Relaxed crystal structures

Cs2CaV2O7 (P21/c), relaxed in r2SCAN+U:
{"group": "P2_1/c", "cell": {"a": 10.606, "b": 6.12, "c": 15.356, "beta": 117.23}, "sites": [["Cs", "4e", 0.0079, 0.2291, 0.1427], ["Cs", "4e", 0.4651, 0.2275, 0.3266], ["Ca", "4e", 0.2651, 0.2429, 0.5167], ["V", "4e", 0.165, 0.7375, 0.1339], ["V", "4e", 0.3303, 0.7313, 0.379], ["O", "4e", 0.0128, 0.2156, 0.4312], ["O", "4e", 0.198, 0.6939, 0.7569], ["O", "4e", 0.2276, 0.5537, 0.5935], ["O", "4e", 0.2458, 0.0001, 0.6332], ["O", "4e", 0.285, 0.0161, 0.9048], ["O", "4e", 0.3197, 0.5726, 0.9519], ["O", "4e", 0.4905, 0.7229, 0.3808]]}
